Relaxed surfaces of K2Ag3In (Pmma)

Miller indices refer to the conventional cell with roughly a = 5.7 Å, b = 6.6 Å, c = 9.3 Å. A slab's termination, or an adsorbate's site, needn't be the most stable one. Unless it was free, the lattice is the bulk crystal's, which may come from another functional.

A (011) slab (12 Ag, 4 In and 8 K atoms), relaxed in r2SCAN:
24
Lattice="5.5787 0 0 0 11.3474 0 0 0 25.4929" pbc="T T F"
Ag 1.395 8.276 7.94
K 4.184 10.406 7.974
K 1.395 4.822 8.081
In 4.184 2.576 9.823
Ag 1.395 10.062 10.083
In 1.395 1.445 10.203
Ag 4.184 5.277 10.165
Ag 0.006 7.667 10.285
Ag 2.784 7.667 10.285
K 1.395 4.766 11.984
K 4.184 10.652 11.958
Ag 4.184 6.793 12.548
Ag 1.395 1.035 12.944
K 4.184 3.063 13.509
K 1.395 8.524 13.535
Ag 2.795 0.161 15.208
Ag 5.573 0.161 15.208
Ag 1.395 2.551 15.328
In 4.184 6.383 15.29
Ag 4.184 9.114 15.41
In 1.395 5.252 15.67
K 4.184 3.006 17.412
K 1.395 8.77 17.519
Ag 4.184 10.9 17.553

A (011) slab with H added as an adsorbate (24 Ag, 1 H, 8 In and 16 K atoms), relaxed in r2SCAN with the first 24 atoms held:
49
Lattice="11.1574 0 0 0 11.3474 0 0 0 25.4929" pbc="T T F"
Ag 1.395 8.276 6.69
Ag 6.973 8.276 6.69
K 4.184 10.406 6.724
K 9.763 10.406 6.724
K 1.395 4.822 6.831
K 6.973 4.822 6.831
In 4.184 2.576 8.573
In 9.763 2.576 8.573
Ag 1.395 10.062 8.833
Ag 6.973 10.062 8.833
Ag 4.184 5.277 8.915
Ag 9.763 5.277 8.915
In 1.395 1.445 8.953
In 6.973 1.445 8.953
Ag 0.006 7.667 9.035
Ag 2.784 7.667 9.035
Ag 5.584 7.667 9.035
Ag 8.362 7.667 9.035
K 1.395 4.766 10.734
K 6.973 4.766 10.734
K 4.184 10.652 10.708
K 9.763 10.652 10.708
Ag 4.184 6.793 11.298
Ag 9.763 6.793 11.298
Ag 1.374 1.024 11.688
Ag 6.994 1.024 11.688
K 4.184 3.025 12.272
K 9.763 3.06 12.286
K 1.348 8.492 12.287
K 7.02 8.492 12.287
Ag 2.783 0.13 13.947
Ag 5.586 0.13 13.947
Ag 8.378 0.136 13.949
Ag 11.147 0.136 13.949
In 4.184 6.301 14.019
In 9.763 6.368 14.045
Ag 4.184 9.038 13.959
Ag 1.397 2.519 14.086
Ag 6.971 2.519 14.086
Ag 9.763 9.087 14.206
In 1.392 5.215 14.437
In 6.976 5.215 14.437
K 4.184 2.891 16.166
K 9.763 2.989 16.166
Ag 4.184 10.716 16.174
K 1.471 8.78 16.35
K 6.897 8.78 16.35
Ag 9.763 10.886 16.305
H 4.184 10.14 17.754

A (011) slab with H added as an adsorbate (24 Ag, 1 H, 8 In and 16 K atoms), relaxed in r2SCAN with the first 24 atoms held:
49
Lattice="11.1574 0 0 0 11.3474 0 0 0 25.4929" pbc="T T F"
Ag 1.395 8.276 6.69
Ag 6.973 8.276 6.69
K 4.184 10.406 6.724
K 9.763 10.406 6.724
K 1.395 4.822 6.831
K 6.973 4.822 6.831
In 4.184 2.576 8.573
In 9.763 2.576 8.573
Ag 1.395 10.062 8.833
Ag 6.973 10.062 8.833
Ag 4.184 5.277 8.915
Ag 9.763 5.277 8.915
In 1.395 1.445 8.953
In 6.973 1.445 8.953
Ag 0.006 7.667 9.035
Ag 2.784 7.667 9.035
Ag 5.584 7.667 9.035
Ag 8.362 7.667 9.035
K 1.395 4.766 10.734
K 6.973 4.766 10.734
K 4.184 10.652 10.708
K 9.763 10.652 10.708
Ag 4.184 6.793 11.298
Ag 9.763 6.793 11.298
Ag 1.395 0.877 11.628
Ag 6.973 1.03 11.71
K 4.204 3.051 12.291
K 9.742 3.051 12.291
K 1.395 8.434 12.319
K 6.973 8.505 12.284
Ag 2.794 0.109 13.91
Ag 11.153 0.109 13.91
Ag 1.395 2.496 13.904
Ag 5.569 0.143 13.963
Ag 8.377 0.143 13.963
In 4.191 6.35 14.014
In 9.756 6.35 14.014
Ag 6.973 2.527 14.15
Ag 4.189 9.076 14.165
Ag 9.758 9.076 14.165
In 6.973 5.244 14.429
In 1.395 5.142 14.591
K 3.948 3.095 16.216
K 9.998 3.095 16.216
K 6.973 8.814 16.249
K 1.395 8.542 16.279
Ag 4.119 10.904 16.275
Ag 9.828 10.904 16.275
H 1.395 4.857 16.444

A (011) slab with CO added as an adsorbate (24 Ag, 1 C, 8 In, 16 K and 1 O atoms), relaxed in r2SCAN with the first 24 atoms held:
50
Lattice="11.1574 0 0 0 11.3474 0 0 0 25.4929" pbc="T T F"
Ag 1.395 8.276 6.69
Ag 6.973 8.276 6.69
K 4.184 10.406 6.724
K 9.763 10.406 6.724
K 1.395 4.822 6.831
K 6.973 4.822 6.831
In 4.184 2.576 8.573
In 9.763 2.576 8.573
Ag 1.395 10.062 8.833
Ag 6.973 10.062 8.833
Ag 4.184 5.277 8.915
Ag 9.763 5.277 8.915
In 1.395 1.445 8.953
In 6.973 1.445 8.953
Ag 0.006 7.667 9.035
Ag 2.784 7.667 9.035
Ag 5.584 7.667 9.035
Ag 8.362 7.667 9.035
K 1.395 4.766 10.734
K 6.973 4.766 10.734
K 4.184 10.652 10.708
K 9.763 10.652 10.708
Ag 4.184 6.793 11.298
Ag 9.763 6.793 11.298
Ag 1.417 1.044 11.668
Ag 6.988 1.013 11.701
K 4.198 3.06 12.282
K 9.752 3.053 12.293
K 1.405 8.505 12.283
K 6.951 8.512 12.267
Ag 11.138 0.144 13.862
Ag 2.78 0.161 13.933
Ag 5.558 0.148 13.958
Ag 8.344 0.123 13.982
In 9.754 6.346 14.045
In 4.177 6.381 14.044
Ag 1.382 2.542 14.067
Ag 6.981 2.525 14.101
Ag 9.752 9.073 14.078
Ag 4.156 9.11 14.157
In 1.392 5.243 14.439
In 6.965 5.224 14.435
K 4.162 3.011 16.168
K 6.911 8.737 16.215
Ag 9.809 10.847 16.208
K 9.838 2.933 16.273
K 1.364 8.862 16.339
Ag 4.127 10.92 16.289
C 0.05 0.112 17.836
O 0.012 1.188 18.28

A (011) slab with CO added as an adsorbate (24 Ag, 1 C, 8 In, 16 K and 1 O atoms), relaxed in r2SCAN with the first 24 atoms held:
50
Lattice="11.1574 0 0 0 11.3474 0 0 0 25.4929" pbc="T T F"
Ag 1.395 8.276 6.69
Ag 6.973 8.276 6.69
K 4.184 10.406 6.724
K 9.763 10.406 6.724
K 1.395 4.822 6.831
K 6.973 4.822 6.831
In 4.184 2.576 8.573
In 9.763 2.576 8.573
Ag 1.395 10.062 8.833
Ag 6.973 10.062 8.833
Ag 4.184 5.277 8.915
Ag 9.763 5.277 8.915
In 1.395 1.445 8.953
In 6.973 1.445 8.953
Ag 0.006 7.667 9.035
Ag 2.784 7.667 9.035
Ag 5.584 7.667 9.035
Ag 8.362 7.667 9.035
K 1.395 4.766 10.734
K 6.973 4.766 10.734
K 4.184 10.652 10.708
K 9.763 10.652 10.708
Ag 4.184 6.793 11.298
Ag 9.763 6.793 11.298
Ag 1.399 1.029 11.677
Ag 6.997 0.988 11.704
K 4.186 3.047 12.269
K 9.755 3.043 12.261
K 1.407 8.507 12.266
K 6.948 8.516 12.263
Ag 11.14 0.141 13.908
Ag 2.779 0.153 13.941
Ag 5.56 0.14 13.965
Ag 8.351 0.138 14.027
In 9.748 6.341 14.039
In 4.169 6.369 14.037
Ag 9.745 9.072 14.042
Ag 1.374 2.532 14.072
Ag 6.962 2.531 14.067
Ag 4.158 9.099 14.142
In 1.387 5.227 14.436
In 6.952 5.231 14.413
K 9.74 2.986 16.146
K 4.17 2.981 16.158
K 6.918 8.727 16.22
Ag 9.833 10.786 16.239
K 1.382 8.691 16.285
Ag 4.129 10.882 16.289
C 10.774 10.352 18.209
O 10.485 10.821 19.226

A (101) slab (24 Ag, 8 In and 16 K atoms), relaxed in r2SCAN:
48
Lattice="10.7873 0 0 0 13.1938 0 0 0 25.1095" pbc="T T F"
Ag 9.387 0 7.755
K 2.427 0 8.21
K 7.686 3.194 8.205
K 7.686 10 8.205
K 2.556 6.597 8.364
In 3.782 3.277 9.59
In 3.782 9.917 9.59
Ag 10.426 1.397 9.905
Ag 10.426 11.797 9.905
Ag 10.362 5.224 9.955
Ag 10.362 7.97 9.955
Ag 8.006 0 10.188
Ag 7.984 6.597 10.195
Ag 5.575 1.378 10.303
Ag 5.567 5.212 10.253
Ag 5.567 7.982 10.253
Ag 5.575 11.816 10.303
In 1.216 3.31 11.02
In 1.216 9.884 11.02
K 2.812 0 11.979
K 8.253 3.3 11.954
K 2.814 6.597 12.009
K 8.253 9.894 11.954
Ag 6.412 6.597 12.543
Ag 6.508 0 12.567
K 10.105 0 13.1
K 10.107 6.597 13.131
K 4.666 3.297 13.155
K 4.666 9.897 13.155
In 0.916 3.287 14.09
In 0.916 9.907 14.09
Ag 7.344 5.219 14.806
Ag 7.344 7.975 14.806
Ag 4.935 0 14.915
Ag 7.353 1.385 14.857
Ag 4.914 6.597 14.921
Ag 7.353 11.809 14.857
Ag 2.558 1.373 15.155
Ag 2.494 5.2 15.205
Ag 2.494 7.994 15.205
Ag 2.558 11.821 15.155
In 9.138 3.32 15.519
In 9.138 9.874 15.519
K 10.363 0 16.745
K 5.233 3.403 16.904
K 10.493 6.597 16.9
K 5.233 9.791 16.904
Ag 3.532 6.597 17.355

A (101) slab with H added as an adsorbate (24 Ag, 1 H, 8 In and 16 K atoms), relaxed in r2SCAN with the first 25 atoms held:
49
Lattice="10.7873 0 0 0 13.1938 0 0 0 25.1095" pbc="T T F"
Ag 9.387 0 6.505
K 2.427 0 6.96
K 7.686 3.194 6.955
K 7.686 10 6.955
K 2.556 6.597 7.114
In 3.782 3.277 8.34
In 3.782 9.917 8.34
Ag 10.426 1.397 8.655
Ag 10.362 5.224 8.705
Ag 10.362 7.97 8.705
Ag 10.426 11.797 8.655
Ag 8.006 0 8.938
Ag 7.984 6.597 8.945
Ag 5.567 5.212 9.003
Ag 5.567 7.982 9.003
Ag 5.575 1.378 9.053
Ag 5.575 11.816 9.053
In 1.216 3.31 9.77
In 1.216 9.884 9.77
K 2.812 0 10.729
K 8.253 3.3 10.704
K 8.253 9.894 10.704
K 2.814 6.597 10.759
Ag 6.508 0 11.317
Ag 6.412 6.597 11.293
K 4.783 3.298 11.883
K 10.098 6.694 11.901
K 4.575 9.905 11.885
K 10.099 13.111 11.877
In 0.84 3.305 12.692
In 1.047 9.9 12.977
Ag 7.208 8.191 13.522
Ag 4.908 0.068 13.636
Ag 7.428 1.202 13.636
Ag 7.441 5.434 13.606
Ag 7.207 11.633 13.587
Ag 4.909 6.55 13.655
Ag 2.378 7.684 13.902
Ag 2.437 12.112 13.872
Ag 2.672 1.689 13.955
Ag 2.642 4.866 13.999
In 9.045 3.32 14.134
In 9.2 9.904 14.255
K 10.395 0.356 15.57
K 4.773 9.796 15.591
K 5.492 3.388 15.688
K 10.579 6.132 15.732
H 9.58 3.309 15.903
Ag 3.556 6.421 16.088

A (101) slab (24 Ag, 8 In and 16 K atoms), relaxed in r2SCAN with the first 25 atoms held:
48
Lattice="10.7873 0 0 0 13.1938 0 0 0 25.1095" pbc="T T F"
Ag 9.387 0 6.505
K 2.427 0 6.96
K 7.686 3.194 6.955
K 7.686 10 6.955
K 2.556 6.597 7.114
In 3.782 3.277 8.34
In 3.782 9.917 8.34
Ag 10.426 1.397 8.655
Ag 10.362 5.224 8.705
Ag 10.362 7.97 8.705
Ag 10.426 11.797 8.655
Ag 8.006 0 8.938
Ag 7.984 6.597 8.945
Ag 5.567 5.212 9.003
Ag 5.567 7.982 9.003
Ag 5.575 1.378 9.053
Ag 5.575 11.816 9.053
In 1.216 3.31 9.77
In 1.216 9.884 9.77
K 2.812 0 10.729
K 8.253 3.3 10.704
K 8.253 9.894 10.704
K 2.814 6.597 10.759
Ag 6.508 0 11.317
Ag 6.412 6.597 11.293
K 10.102 0.026 11.851
K 4.637 3.298 11.896
K 10.098 6.569 11.879
K 4.698 9.892 11.894
In 0.869 9.9 12.798
In 0.952 3.296 12.869
Ag 7.302 5.164 13.543
Ag 7.307 1.434 13.606
Ag 7.379 7.915 13.564
Ag 7.379 11.864 13.623
Ag 4.908 6.621 13.665
Ag 4.924 13.169 13.651
Ag 2.511 1.275 13.866
Ag 2.456 5.305 13.921
Ag 2.585 11.721 13.91
Ag 2.526 8.095 13.969
In 9.113 9.876 14.246
In 9.154 3.318 14.253
K 10.352 13.17 15.493
K 5.1 3.417 15.627
K 10.503 6.635 15.644
K 5.324 9.779 15.656
Ag 3.51 6.642 16.105

A (101) slab with CO added as an adsorbate (24 Ag, 1 C, 8 In, 16 K and 1 O atoms), relaxed in r2SCAN with the first 25 atoms held:
50
Lattice="10.7873 0 0 0 13.1938 0 0 0 25.1095" pbc="T T F"
Ag 9.387 0 6.505
K 2.427 0 6.96
K 7.686 3.194 6.955
K 7.686 10 6.955
K 2.556 6.597 7.114
In 3.782 3.277 8.34
In 3.782 9.917 8.34
Ag 10.426 1.397 8.655
Ag 10.362 5.224 8.705
Ag 10.362 7.97 8.705
Ag 10.426 11.797 8.655
Ag 8.006 0 8.938
Ag 7.984 6.597 8.945
Ag 5.567 5.212 9.003
Ag 5.567 7.982 9.003
Ag 5.575 1.378 9.053
Ag 5.575 11.816 9.053
In 1.216 3.31 9.77
In 1.216 9.884 9.77
K 2.812 0 10.729
K 8.253 3.3 10.704
K 8.253 9.894 10.704
K 2.814 6.597 10.759
Ag 6.508 0 11.317
Ag 6.412 6.597 11.293
K 4.703 3.307 11.898
K 10.087 6.652 11.871
K 4.628 9.903 11.926
K 10.106 13.178 11.859
In 0.887 3.359 12.789
In 0.967 9.921 12.921
Ag 7.384 1.337 13.614
Ag 7.387 5.263 13.559
Ag 4.908 6.536 13.645
Ag 7.287 8.013 13.559
Ag 7.289 11.769 13.613
Ag 4.917 0.06 13.651
Ag 2.607 1.567 13.949
Ag 2.407 7.805 13.868
Ag 2.483 12.004 13.869
Ag 2.567 5.027 14.13
In 9.13 3.308 14.235
In 9.129 9.873 14.237
K 10.336 0.016 15.509
K 10.441 6.547 15.637
K 5.385 3.384 15.684
K 5.078 9.782 15.699
Ag 3.6 6.661 16.09
C 4.336 7.704 17.91
O 4.382 7.281 18.983

A (101) slab (36 Ag, 12 In and 24 K atoms), relaxed in r2SCAN:
72
Lattice="10.7873 0 0 0 13.1938 0 0 0 29.8843" pbc="T T F"
Ag 9.413 0 7.803
K 2.461 0 8.17
K 7.718 3.182 8.222
K 7.718 10.012 8.222
K 2.622 6.597 8.326
In 3.811 3.292 9.519
In 3.811 9.902 9.519
Ag 10.479 1.403 9.942
Ag 10.479 11.791 9.942
Ag 10.432 5.218 9.997
Ag 10.432 7.976 9.997
Ag 8.052 0 10.236
Ag 5.6 1.384 10.247
Ag 5.614 5.206 10.237
Ag 8.039 6.597 10.201
Ag 5.614 7.988 10.237
Ag 5.6 11.81 10.247
In 1.29 3.307 11.082
In 1.29 9.886 11.082
K 2.835 0 11.919
K 8.349 3.295 12.007
K 2.854 6.597 11.982
K 8.349 9.899 12.007
Ag 6.449 0 12.517
Ag 6.417 6.597 12.527
K 4.683 3.295 13.104
K 10.172 6.597 13.118
K 4.683 9.899 13.104
K 10.191 0 13.151
In 0.919 3.31 14.128
In 0.919 9.884 14.128
Ag 7.422 1.397 14.736
Ag 7.44 5.202 14.739
Ag 7.44 7.992 14.739
Ag 7.422 11.797 14.736
Ag 5 0 14.904
Ag 5.034 6.597 14.98
Ag 2.595 1.395 15.145
Ag 2.612 5.2 15.148
Ag 2.612 7.994 15.148
Ag 2.595 11.799 15.145
In 9.116 3.287 15.757
In 9.116 9.907 15.757
K 10.631 6.597 16.733
K 10.65 0 16.766
K 5.351 3.302 16.781
K 5.351 9.892 16.781
Ag 3.618 0 17.357
Ag 3.585 6.597 17.367
K 7.18 0 17.902
K 1.686 3.302 17.877
K 1.686 9.892 17.877
K 7.199 6.597 17.965
In 8.744 3.29 18.803
In 8.744 9.904 18.803
Ag 4.42 1.391 19.647
Ag 4.434 5.213 19.638
Ag 1.983 6.597 19.648
Ag 4.434 7.981 19.638
Ag 4.42 11.803 19.647
Ag 1.996 0 19.683
Ag 10.39 1.379 19.887
Ag 10.342 5.194 19.942
Ag 10.342 8 19.942
Ag 10.39 11.815 19.887
In 6.223 3.305 20.365
In 6.223 9.889 20.365
K 7.412 0 21.558
K 2.317 3.415 21.663
K 7.574 6.597 21.715
K 2.317 9.779 21.663
Ag 0.621 6.597 22.082

A (100) slab (24 Ag, 8 In and 16 K atoms), relaxed in r2SCAN:
48
Lattice="9.2327 0 0 0 13.1938 0 0 0 26.7174" pbc="T T F"
Ag 0.152 0 7.877
K 3.734 0 8.701
K 1.027 3.268 8.927
K 3.799 6.597 8.94
K 1.027 9.926 8.927
Ag 7.237 1.385 9.092
Ag 7.21 5.219 9.142
Ag 7.21 7.975 9.142
Ag 7.237 11.809 9.092
In 5.332 3.277 9.448
In 5.332 9.917 9.448
Ag 9.137 6.597 10.532
Ag 9.124 0 10.602
Ag 1.934 5.214 11.815
Ag 1.934 7.98 11.815
Ag 1.952 1.384 11.851
Ag 1.952 11.809 11.851
K 5.76 0 11.975
In 3.881 3.312 11.985
K 7.978 3.292 12.006
K 5.842 6.597 12
In 3.881 9.882 11.985
K 7.978 9.902 12.006
Ag 9.208 0 13.366
Ag 0.025 6.597 13.352
K 3.391 0 14.718
K 1.255 3.305 14.712
In 5.352 3.285 14.733
K 3.473 6.597 14.743
K 1.255 9.889 14.712
In 5.352 9.908 14.733
Ag 7.299 1.383 14.902
Ag 7.281 5.212 14.866
Ag 7.281 7.981 14.866
Ag 7.299 11.81 14.902
Ag 0.109 6.597 16.115
Ag 0.096 0 16.186
In 3.901 3.32 17.27
In 3.901 9.874 17.27
Ag 2.023 1.378 17.575
Ag 1.996 5.212 17.625
Ag 1.996 7.982 17.625
Ag 2.023 11.816 17.575
K 5.433 0 17.778
K 8.206 3.329 17.791
K 8.206 9.865 17.791
K 5.499 6.597 18.016
Ag 9.081 6.597 18.84

A (001) slab (12 Ag, 4 In and 8 K atoms), relaxed in r2SCAN:
24
Lattice="5.5787 0 0 0 6.5969 0 0 0 32.6602" pbc="T T F"
In 1.395 3.298 7.795
K 4.184 0 7.857
Ag 1.395 1.396 9.746
Ag 1.395 5.201 9.746
K 4.184 3.298 10.518
Ag 0.002 0 11.721
Ag 2.788 0 11.721
K 1.395 3.298 13.026
Ag 4.184 1.393 13.702
Ag 4.184 5.204 13.702
K 1.395 0 15.177
In 4.184 3.298 15.661
In 1.395 3.298 16.999
K 4.184 0 17.483
Ag 1.395 1.393 18.958
Ag 1.395 5.204 18.958
K 4.184 3.298 19.635
Ag 2.791 0 20.939
Ag 5.577 0 20.939
K 1.395 3.298 22.142
Ag 4.184 1.396 22.914
Ag 4.184 5.201 22.914
K 1.395 0 24.803
In 4.184 3.298 24.865
